Relaxed surfaces of CsDyMgSe3 (Cmcm)

Miller indices refer to the conventional cell with roughly a = 4.2 Å, b = 15.8 Å, c = 11.2 Å. A slab's termination, or an adsorbate's site, needn't be the most stable one. Unless it was free, the lattice is the bulk crystal's, which may come from another functional.

A (010) slab (4 Cs, 4 Dy, 4 Mg and 12 Se atoms), relaxed in r2SCAN+rVV10:
24
Lattice="4.2213 0 0 0 11.0918 0 0 0 31.8377" pbc="T T F"
Cs 0 2.773 8.594
Se 0 5.965 10.106
Se 0 10.673 10.106
Mg 0 8.319 11.004
Se 2.111 2.773 11.267
Dy 2.111 5.562 12.018
Dy 2.111 11.076 12.018
Se 2.111 8.319 12.618
Mg 0 2.773 12.77
Se 0 0.551 13.922
Se 0 4.995 13.922
Cs 0 8.319 15.624
Cs 2.111 2.773 16.214
Se 2.111 6.097 17.916
Se 2.111 10.541 17.916
Mg 2.111 8.319 19.068
Se 0 2.773 19.219
Dy 0 0.016 19.82
Dy 0 5.53 19.82
Se 0 8.319 20.57
Mg 2.111 2.773 20.834
Se 2.111 0.419 21.732
Se 2.111 5.127 21.732
Cs 2.111 8.319 23.244

A (010) slab (4 Cs, 4 Dy, 4 Mg and 12 Se atoms), relaxed in r2SCAN+rVV10:
24
Lattice="4.2213 0 0 0 11.0918 0 0 0 32.5092" pbc="T T F"
Cs 0 8.319 8.57
Se 2.111 6.194 10.435
Se 2.111 10.444 10.435
Se 0 2.773 11.397
Mg 2.111 8.319 11.811
Dy 0 0.041 12.293
Dy 0 5.505 12.293
Mg 2.111 2.773 12.855
Se 0 8.319 13.227
Se 2.111 0.582 14.144
Se 2.111 4.964 14.144
Cs 2.111 8.319 16.15
Cs 0 2.773 16.359
Se 0 6.128 18.365
Se 0 10.51 18.365
Se 2.111 2.773 19.282
Mg 0 8.319 19.655
Dy 2.111 5.587 20.216
Dy 2.111 11.051 20.216
Mg 0 2.773 20.698
Se 2.111 8.319 21.112
Se 0 0.648 22.074
Se 0 4.898 22.074
Cs 2.111 2.773 23.939

A (150) slab (10 Cs, 10 Dy, 10 Mg and 30 Se atoms), relaxed in r2SCAN+rVV10:
60
Lattice="11.0918 0 0 0 13.1806 0 0 0 28.0295" pbc="T T F"
Cs 2.773 2.413 8.225
Se 8.319 10.61 8.333
Mg 8.319 8.095 8.485
Se 0.526 12.819 8.792
Se 5.02 12.819 8.792
Se 6.087 7.311 9.102
Se 10.551 7.311 9.102
Dy 5.548 10.041 9.293
Dy 11.09 10.041 9.293
Se 2.773 9.572 9.497
Cs 8.319 4.249 9.71
Mg 2.773 12.097 9.678
Cs 2.773 6.21 10.584
Mg 8.319 11.478 10.739
Se 8.319 0.851 10.843
Se 0.586 3.147 11.228
Se 4.96 3.147 11.228
Dy 0.001 0.34 11.499
Dy 5.545 0.34 11.499
Se 6.166 10.701 11.881
Se 10.472 10.701 11.881
Se 2.773 13.018 12.145
Mg 2.773 2.411 12.245
Cs 8.319 7.644 12.299
Cs 2.773 9.54 13.165
Mg 8.319 1.616 13.297
Se 8.319 4.206 13.339
Se 0.562 6.518 13.751
Se 4.984 6.518 13.751
Dy 0 3.718 14.015
Dy 5.546 3.718 14.015
Se 6.108 0.919 14.279
Se 10.53 0.919 14.279
Se 2.773 3.231 14.69
Mg 2.773 5.82 14.732
Cs 8.319 11.078 14.864
Cs 2.773 12.974 15.731
Mg 8.319 5.026 15.785
Se 8.319 7.599 15.885
Se 0.62 9.917 16.148
Se 4.926 9.917 16.148
Dy -0.001 7.097 16.53
Dy 5.547 7.097 16.53
Se 6.131 4.29 16.801
Se 10.506 4.29 16.801
Se 2.773 6.586 17.186
Mg 2.773 9.139 17.29
Cs 8.319 1.227 17.446
Cs 2.773 3.188 18.32
Mg 8.319 8.52 18.352
Se 8.319 11.045 18.533
Dy 0.002 10.577 18.737
Dy 5.544 10.577 18.737
Se 0.541 0.126 18.927
Se 5.005 0.126 18.927
Se 6.072 7.799 19.238
Se 10.566 7.799 19.238
Mg 2.773 12.523 19.545
Se 2.773 10.007 19.697
Cs 8.319 5.024 19.805

A (130) slab (8 Cs, 8 Dy, 8 Mg and 24 Se atoms), relaxed in r2SCAN+rVV10:
48
Lattice="10.1218 0 0 0 11.0918 0 0 0 28.7444" pbc="T T F"
Mg 6.702 8.319 8.479
Cs 0.621 8.319 8.734
Se 7.597 6.097 8.916
Se 7.597 10.541 8.916
Se 4.224 8.319 8.975
Cs 9.141 2.773 9.731
Dy 5.018 0.013 9.764
Se 5.469 2.773 9.811
Dy 5.018 5.533 9.764
Se 2.182 0.477 9.908
Se 2.182 5.069 9.908
Mg 3.013 2.773 10.54
Mg 4.022 8.319 11.551
Cs 8.095 8.319 12.092
Se 1.553 8.319 12.242
Se 5.018 6.153 12.43
Se 5.018 10.484 12.43
Dy 2.171 0.015 12.735
Dy 2.171 5.531 12.735
Se 9.534 0.56 13.177
Se 2.828 2.773 13.176
Se 9.534 4.986 13.177
Cs 6.485 2.773 13.311
Mg 0.349 2.773 13.915
Mg 1.41 8.319 14.83
Cs 5.396 8.319 15.434
Se 2.346 6.106 15.567
Se 9.052 8.319 15.568
Se 2.346 10.531 15.567
Dy 9.71 5.561 16.01
Dy 9.71 11.077 16.01
Se 6.862 0.607 16.314
Se 6.862 4.939 16.314
Se 0.206 2.773 16.502
Cs 3.785 2.773 16.652
Mg 7.858 2.773 17.193
Mg 8.868 8.319 18.205
Se 9.699 6.023 18.837
Se 9.699 10.615 18.837
Se 6.411 8.319 18.933
Dy 6.862 5.559 18.98
Cs 2.739 8.319 19.013
Dy 6.862 11.079 18.98
Se 4.284 0.551 19.829
Se 7.656 2.773 19.769
Se 4.284 4.995 19.829
Cs 1.138 2.773 20.011
Mg 5.178 2.773 20.266

A (011) slab (6 Cs, 6 Dy, 6 Mg and 18 Se atoms), relaxed in r2SCAN+rVV10:
36
Lattice="4.2213 0 0 0 19.2993 0 0 0 30.7385" pbc="T T F"
Mg 0 4.267 8.316
Se 2.111 5.482 8.83
Se 0 2.006 9.32
Se 2.111 11.08 10.221
Dy 2.111 3.251 10.797
Cs 0 7.875 10.775
Dy 0 12.965 10.946
Cs 0 17.683 11.093
Se 2.111 14.77 11.171
Se 0 4.477 12.364
Se 2.111 0.963 12.613
Mg 2.111 10.8 12.704
Mg 0 2.198 13.438
Se 0 12.027 13.606
Se 2.111 8.537 13.822
Se 0 17.516 14.786
Cs 2.111 14.451 15.252
Dy 2.111 0.087 15.369
Dy 0 9.737 15.369
Cs 2.111 5.023 15.486
Se 0 1.958 15.953
Se 2.111 10.937 16.916
Se 0 7.447 17.133
Mg 0 17.276 17.3
Mg 2.111 8.674 18.034
Se 2.111 18.511 18.126
Se 0 14.997 18.375
Cs 0 1.791 19.645
Se 2.111 4.704 19.567
Dy 0 6.509 19.792
Dy 2.111 16.223 19.942
Cs 0 11.599 19.963
Se 2.111 8.394 20.517
Se 0 17.468 21.418
Se 2.111 13.992 21.909
Mg 0 15.207 22.422
